Relaxed structures: I4/mmm In(110) on Fm-3m LuS(100)

5 cells of In(110) on 4 of LuS(100), with [1-13] along [011]; the film is strained by +2.1% and +1.2% in the plane and −2.8% along its normal. The learned potential PET-MAD placed the film on the substrate, for up to three pairs of terminations. DFT then relaxed up to 6 Å on each side of the interface, with the rest of the substrate held and the rest of the film rigid, and the same atoms of each slab alone.

The interface (In25Lu20S20), relaxed in r2SCAN+rVV10:
65
Lattice="7.5511 0 0 0 7.5511 0 0 0 38.4" pbc="T T F"
S 1.89 1.886 7.692
S 5.666 1.886 7.692
S 1.89 5.662 7.692
S 5.666 5.662 7.692
Lu 0.002 3.773 8.013
Lu 3.778 3.773 8.013
Lu 0.002 7.548 8.013
Lu 3.778 7.548 8.013
Lu 1.888 1.888 10.515
Lu 5.664 1.888 10.515
Lu 1.888 5.663 10.515
Lu 5.664 5.663 10.515
S 0 0.001 10.576
S 3.776 0.001 10.576
S 0 3.777 10.576
S 3.776 3.777 10.576
Lu 0 0 13.211
Lu 3.776 0 13.211
S 1.888 1.888 13.211
S 5.663 1.888 13.211
Lu 0 3.776 13.211
Lu 3.776 3.776 13.211
S 1.888 5.663 13.211
S 5.663 5.663 13.211
Lu 1.881 1.892 15.835
Lu 5.667 1.894 15.834
Lu 1.882 5.656 15.835
Lu 5.669 5.658 15.834
S 0 -0.001 15.922
S -0.001 3.775 15.916
S 3.775 3.775 15.922
S 3.775 -0.001 15.988
S 1.909 1.893 18.467
S 5.666 1.864 18.463
S 1.882 5.681 18.468
S 5.644 5.66 18.466
Lu 7.549 3.774 18.583
Lu 0.001 0.001 18.678
Lu 3.777 3.776 18.677
Lu 3.775 7.549 19.227
In 1.49 0.389 21.588
In 4.183 2.287 21.585
In 3.396 5.263 21.593
In 6.065 7.157 21.59
In 7.491 3.731 21.665
In 2.158 2.959 23.901
In 5.348 4.546 23.949
In 0.783 5.916 23.9
In 6.75 1.557 23.952
In 3.753 7.539 24.067
In 1.497 0.753 26.363
In 4.517 2.263 26.363
In 7.538 3.774 26.363
In 3.007 5.284 26.363
In 6.027 6.794 26.363
In 6.783 1.501 28.635
In 2.253 3.011 28.635
In 5.273 4.521 28.635
In 0.742 6.032 28.635
In 3.763 7.542 28.635
In 1.498 0.751 30.928
In 4.518 2.262 30.928
In 7.539 3.772 30.928
In 3.008 5.282 30.928
In 6.028 6.792 30.928

The strained slab of I4/mmm In(110) alone (In25), relaxed in r2SCAN+rVV10:
25
Lattice="7.5511 0 0 0 7.5511 0 0 0 22.4" pbc="T T F"
In 1.504 0.747 6.44
In 4.524 2.257 6.44
In 7.545 3.767 6.44
In 3.014 5.277 6.44
In 6.034 6.788 6.44
In 6.79 1.501 8.832
In 2.259 3.012 8.832
In 5.279 4.522 8.832
In 0.749 6.032 8.832
In 3.769 7.542 8.832
In 1.504 0.746 11.2
In 4.525 2.256 11.2
In 7.545 3.767 11.2
In 3.014 5.277 11.2
In 6.035 6.787 11.2
In 6.791 1.494 13.471
In 2.26 3.004 13.471
In 5.28 4.514 13.471
In 0.75 6.025 13.471
In 3.77 7.535 13.471
In 1.505 0.744 15.764
In 4.526 2.254 15.764
In 7.546 3.765 15.764
In 3.015 5.275 15.764
In 6.036 6.785 15.764
